Relaxed structures from a DFT study of SiF2 adsorbed on bare Ge(100), with buckled dimers (p(2×2))

They can include metastable forms and reference structures, such as a clean host or a free molecule. Learned potentials proposed many of the starting structures, and made any amorphous part.

A slab (F2Ge56H16Si), relaxed in r2SCAN+rVV10 with the first 32 atoms held:
75
Lattice="11.3135 0 0 0 11.3135 0 0 0 27" pbc="T T F"
H 3.683 0.842 5.007
H 9.322 0.855 5
H 4.815 1.974 5.007
H 10.459 1.992 5
H 0.855 3.665 5
H 6.498 3.683 5.007
H 1.992 4.802 5
H 7.63 4.815 5.007
H 3.665 6.511 5
H 9.34 6.498 5.007
H 4.802 7.649 5
H 10.472 7.63 5.007
H 0.842 9.34 5.007
H 6.511 9.322 5
H 1.974 10.472 5.007
H 7.649 10.459 5
Ge 2.828 0 5.938
Ge 8.485 0 5.938
Ge 0 2.828 5.938
Ge 5.657 2.828 5.938
Ge 2.828 5.657 5.938
Ge 8.485 5.657 5.938
Ge 0 8.485 5.938
Ge 5.657 8.485 5.938
Ge 1.414 1.414 7.353
Ge 7.071 1.414 7.353
Ge 4.243 4.243 7.353
Ge 9.899 4.243 7.353
Ge 1.414 7.071 7.353
Ge 7.071 7.071 7.353
Ge 4.243 9.899 7.353
Ge 9.899 9.899 7.353
Ge 8.55 2.784 8.747
Ge 5.676 11.263 8.747
Ge 11.312 0.013 8.766
Ge 2.779 2.872 8.755
Ge 5.647 5.673 8.761
Ge 11.292 5.663 8.771
Ge 2.867 8.47 8.764
Ge 8.444 8.518 8.771
Ge 4.229 1.4 10.024
Ge 7.148 4.252 10.048
Ge 9.851 7.093 10.141
Ge 1.442 9.905 10.119
Ge 1.368 4.266 10.245
Ge 4.259 7.083 10.248
Ge 9.926 1.39 10.266
Ge 7.043 9.885 10.283
Ge 5.732 2.764 11.298
Ge 2.825 0.084 11.514
Ge 0.019 8.49 11.498
Ge 8.411 5.698 11.555
Ge 11.262 2.88 11.737
Ge 2.796 5.689 11.65
Ge 8.487 11.297 11.705
Ge 5.649 8.457 11.784
Ge 4.373 4.15 12.687
Ge 7.134 1.594 12.995
Ge 1.463 1.464 13.12
Ge 9.668 4.207 13.103
Ge 1.429 7.194 13.089
Ge 9.836 9.728 13.072
Ge 4.046 9.864 13.076
Ge 7.113 7.009 13.211
Ge 5.063 0.634 13.805
Ge 10.575 6.336 13.844
Ge 0.655 10.583 13.904
Ge 3.455 2.485 14.259
Ge 6.092 4.935 14.263
Ge 7.981 3.216 14.718
Ge 8.906 8.021 14.695
Ge 2.37 8.904 14.704
Si 4.273 4.281 15.756
F 3.081 5.349 15.779
F 4.528 3.926 17.284

A slab (F2Ge56H16Si), relaxed in r2SCAN+rVV10 with the first 32 atoms held:
75
Lattice="11.3135 0 0 0 11.3135 0 0 0 27" pbc="T T F"
H 3.683 0.842 5.007
H 9.322 0.855 5
H 4.815 1.974 5.007
H 10.459 1.992 5
H 0.855 3.665 5
H 6.498 3.683 5.007
H 1.992 4.802 5
H 7.63 4.815 5.007
H 3.665 6.511 5
H 9.34 6.498 5.007
H 4.802 7.649 5
H 10.472 7.63 5.007
H 0.842 9.34 5.007
H 6.511 9.322 5
H 1.974 10.472 5.007
H 7.649 10.459 5
Ge 2.828 0 5.938
Ge 8.485 0 5.938
Ge 0 2.828 5.938
Ge 5.657 2.828 5.938
Ge 2.828 5.657 5.938
Ge 8.485 5.657 5.938
Ge 0 8.485 5.938
Ge 5.657 8.485 5.938
Ge 1.414 1.414 7.353
Ge 7.071 1.414 7.353
Ge 4.243 4.243 7.353
Ge 9.899 4.243 7.353
Ge 1.414 7.071 7.353
Ge 7.071 7.071 7.353
Ge 4.243 9.899 7.353
Ge 9.899 9.899 7.353
Ge 11.302 0.007 8.754
Ge 8.525 2.789 8.755
Ge 2.799 2.858 8.763
Ge 0.008 5.649 8.764
Ge 5.65 5.668 8.754
Ge 2.867 8.445 8.755
Ge 8.439 8.531 8.765
Ge 5.668 11.302 8.766
Ge 4.23 1.427 10.103
Ge 7.091 4.228 10.077
Ge 9.875 7.094 10.089
Ge 1.428 9.879 10.076
Ge 9.911 1.386 10.248
Ge 4.27 7.058 10.248
Ge 1.403 4.253 10.253
Ge 7.051 9.918 10.278
Ge 5.699 2.808 11.461
Ge 8.488 5.649 11.471
Ge 0.007 8.482 11.471
Ge 2.848 11.27 11.46
Ge 8.493 0.007 11.732
Ge 11.297 2.832 11.695
Ge 2.825 5.672 11.696
Ge 5.649 8.476 11.732
Ge 1.472 1.337 12.994
Ge 4.317 4.182 12.999
Ge 4.077 9.868 13.049
Ge 7.1 1.578 13.05
Ge 9.753 4.206 13.064
Ge 7.238 7.109 13.068
Ge 1.449 7.216 13.063
Ge 9.858 9.73 13.067
Ge 10.621 6.348 13.841
Ge 6.448 4.96 13.888
Ge 0.694 10.521 13.886
Ge 5.232 0.421 14.136
Ge 3.355 2.297 14.218
Ge 8.091 3.221 14.69
Ge 8.93 8.038 14.684
Ge 2.433 8.879 14.69
Si 4.342 1.317 16.111
F 5.231 2.247 17.039
F 3.43 0.436 17.066

A slab (F2Ge56H16Si), relaxed in r2SCAN+rVV10 with the first 32 atoms held:
75
Lattice="11.3135 0 0 0 11.3135 0 0 0 27" pbc="T T F"
H 3.683 0.842 5.007
H 9.322 0.855 5
H 4.815 1.974 5.007
H 10.459 1.992 5
H 0.855 3.665 5
H 6.498 3.683 5.007
H 1.992 4.802 5
H 7.63 4.815 5.007
H 3.665 6.511 5
H 9.34 6.498 5.007
H 4.802 7.649 5
H 10.472 7.63 5.007
H 0.842 9.34 5.007
H 6.511 9.322 5
H 1.974 10.472 5.007
H 7.649 10.459 5
Ge 2.828 0 5.938
Ge 8.485 0 5.938
Ge 0 2.828 5.938
Ge 5.657 2.828 5.938
Ge 2.828 5.657 5.938
Ge 8.485 5.657 5.938
Ge 0 8.485 5.938
Ge 5.657 8.485 5.938
Ge 1.414 1.414 7.353
Ge 7.071 1.414 7.353
Ge 4.243 4.243 7.353
Ge 9.899 4.243 7.353
Ge 1.414 7.071 7.353
Ge 7.071 7.071 7.353
Ge 4.243 9.899 7.353
Ge 9.899 9.899 7.353
Ge 2.764 2.872 8.746
Ge 5.638 5.708 8.747
Ge 8.535 2.785 8.755
Ge 0.002 5.643 8.767
Ge 2.869 8.452 8.771
Ge 8.447 8.5 8.764
Ge 0.021 11.307 8.771
Ge 5.666 11.297 8.761
Ge 4.165 1.405 10.048
Ge 7.085 4.257 10.023
Ge 9.872 7.065 10.12
Ge 1.462 9.876 10.141
Ge 9.947 1.392 10.245
Ge 7.056 9.888 10.248
Ge 1.388 4.267 10.266
Ge 4.271 7.085 10.283
Ge 5.582 2.893 11.295
Ge 8.489 5.572 11.515
Ge 11.294 8.481 11.499
Ge 2.902 11.272 11.556
Ge 8.519 11.28 11.65
Ge 0.053 2.776 11.738
Ge 2.826 5.675 11.705
Ge 5.666 8.514 11.783
Ge 6.941 1.507 12.683
Ge 4.182 4.064 12.991
Ge 1.647 1.451 13.106
Ge 9.853 4.194 13.118
Ge 7.271 7.11 13.077
Ge 1.479 7.244 13.073
Ge 9.888 9.778 13.091
Ge 4.201 9.962 13.209
Ge 6.254 5.023 13.799
Ge 10.661 6.388 13.905
Ge 0.739 10.639 13.851
Ge 5.222 0.724 14.259
Ge 7.86 3.171 14.256
Ge 3.337 2.443 14.717
Ge 8.947 8.068 14.705
Ge 2.41 8.951 14.695
F 8.233 0.305 15.769
Si 7.042 1.375 15.751
F 6.791 1.727 17.282

A slab (F2Ge56H16Si), relaxed in r2SCAN+rVV10 with the first 32 atoms held:
75
Lattice="11.3135 0 0 0 11.3135 0 0 0 27" pbc="T T F"
H 3.683 0.842 5.007
H 9.322 0.855 5
H 4.815 1.974 5.007
H 10.459 1.992 5
H 0.855 3.665 5
H 6.498 3.683 5.007
H 1.992 4.802 5
H 7.63 4.815 5.007
H 3.665 6.511 5
H 9.34 6.498 5.007
H 4.802 7.649 5
H 10.472 7.63 5.007
H 0.842 9.34 5.007
H 6.511 9.322 5
H 1.974 10.472 5.007
H 7.649 10.459 5
Ge 2.828 0 5.938
Ge 8.485 0 5.938
Ge 0 2.828 5.938
Ge 5.657 2.828 5.938
Ge 2.828 5.657 5.938
Ge 8.485 5.657 5.938
Ge 0 8.485 5.938
Ge 5.657 8.485 5.938
Ge 1.414 1.414 7.353
Ge 7.071 1.414 7.353
Ge 4.243 4.243 7.353
Ge 9.899 4.243 7.353
Ge 1.414 7.071 7.353
Ge 7.071 7.071 7.353
Ge 4.243 9.899 7.353
Ge 9.899 9.899 7.353
Ge 2.859 8.467 8.737
Ge 5.67 11.306 8.745
Ge 11.298 0.013 8.765
Ge 8.526 2.786 8.787
Ge 2.79 2.867 8.758
Ge 0.001 5.646 8.773
Ge 5.656 5.645 8.764
Ge 8.437 8.536 8.756
Ge 4.202 1.394 10.068
Ge 7.044 4.167 10.14
Ge 9.838 7.079 10.089
Ge 1.405 9.863 10.082
Ge 4.282 7.093 10.185
Ge 7.069 9.954 10.247
Ge 9.947 1.408 10.295
Ge 1.411 4.265 10.261
Ge 2.847 11.259 11.445
Ge 5.57 2.743 11.535
Ge 8.474 5.609 11.503
Ge 11.275 8.479 11.477
Ge 2.828 5.759 11.617
Ge 8.477 0.033 11.743
Ge 5.687 8.49 11.659
Ge 0.067 2.828 11.77
Ge 4.396 4.399 12.893
Ge 1.45 7.231 13.042
Ge 4.125 9.822 12.998
Ge 1.602 1.328 13.071
Ge 7.093 1.573 13.147
Ge 9.796 4.216 13.091
Ge 7.313 7.255 13.066
Ge 9.84 9.761 13.074
Ge 6.544 5.121 13.757
Ge 10.647 6.369 13.842
Ge 0.69 10.527 13.767
Ge 5.01 0.567 13.912
Ge 2.426 8.909 14.647
Ge 8.055 3.338 14.703
Ge 8.983 8.087 14.71
Si 3.43 3.689 14.953
F 2.06 4.518 15.108
Ge 3.052 1.371 15.17
F 4.367 4.292 16.109
